Relaxed crystal structures

KGd2CuSe4 (Cmcm), relaxed in r2SCAN+rVV10:
{"group": "Cmcm", "cell": {"a": 4.115, "b": 13.993, "c": 14.285}, "sites": [["K", "4c", 0, 0.1108, 0.25], ["Gd", "8f", 0, 0.3652, 0.0639], ["Cu", "4c", 0, 0.8403, 0.25], ["Se", "4a", 0, 0, 0], ["Se", "4c", 0, 0.4357, 0.25], ["Se", "8f", 0, 0.2664, 0.6143]]}

KGdGeS4 (P21), relaxed in r2SCAN+rVV10:
{"group": "P2_1", "cell": {"a": 6.498, "b": 6.656, "c": 8.528, "beta": 107.81}, "sites": [["K", "2a", 0.262, 0.25, 0.0629], ["Gd", "2a", 0.2298, 0.2352, 0.5528], ["Ge", "2a", 0.7787, 0.2692, 0.6795], ["S", "2a", 0.0273, 0.5085, 0.7251], ["S", "2a", -0.0156, 0.9984, 0.7084], ["S", "2a", 0.5707, 0.3297, 0.4252], ["S", "2a", 0.5783, 0.2714, 0.8427]]}

KGdSiTe4 (P21), relaxed in r2SCAN+rVV10:
{"group": "P2_1", "cell": {"a": 7.189, "b": 7.545, "c": 9.318, "beta": 107.84}, "sites": [["K", "2a", 0.2381, 0.25, 0.0578], ["Gd", "2a", 0.2332, 0.2518, 0.5533], ["Si", "2a", 0.7813, 0.2903, 0.6776], ["Te", "2a", 0.0395, 0.5278, 0.731], ["Te", "2a", 0.9876, 1.0149, 0.7135], ["Te", "2a", 0.568, 0.3555, 0.415], ["Te", "2a", 0.5815, 0.2961, 0.8527]]}

KGdGeTe4 (P21), relaxed in r2SCAN+rVV10:
{"group": "P2_1", "cell": {"a": 7.256, "b": 7.59, "c": 9.314, "beta": 107.8}, "sites": [["K", "2a", 0.231, 0.25, 0.0559], ["Gd", "2a", 0.2331, 0.2574, 0.5537], ["Ge", "2a", 0.7804, 0.2948, 0.6753], ["Te", "2a", 0.046, 0.5359, 0.7307], ["Te", "2a", 0.9925, 0.0145, 0.7132], ["Te", "2a", 0.5574, 0.3703, 0.4088], ["Te", "2a", 0.5754, 0.3048, 0.8546]]}

KGdSnTe4 (P21), relaxed in r2SCAN+rVV10:
{"group": "P2_1", "cell": {"a": 7.429, "b": 7.746, "c": 9.287, "beta": 107.53}, "sites": [["K", "2a", 0.2212, 0.25, 0.0547], ["Gd", "2a", 0.2321, 0.2682, 0.5543], ["Sn", "2a", 0.7737, 0.2996, 0.674], ["Te", "2a", 0.0524, 0.5489, 0.729], ["Te", "2a", 0.0052, 0.0152, 0.714], ["Te", "2a", 0.5385, 0.3915, 0.3965], ["Te", "2a", 0.5572, 0.3254, 0.8613]]}

KGdGeTe4 (P21), relaxed in r2SCAN:
{"group": "P2_1", "cell": {"a": 7.32, "b": 7.657, "c": 9.502, "beta": 107.67}, "sites": [["K", "2a", 0.2338, 0.25, 0.0567], ["Gd", "2a", 0.2321, 0.2584, 0.5522], ["Ge", "2a", 0.7787, 0.296, 0.6726], ["Te", "2a", 0.0422, 0.5348, 0.7275], ["Te", "2a", 0.9898, 0.0178, 0.7089], ["Te", "2a", 0.5574, 0.3737, 0.4122], ["Te", "2a", 0.5721, 0.3057, 0.8466]]}
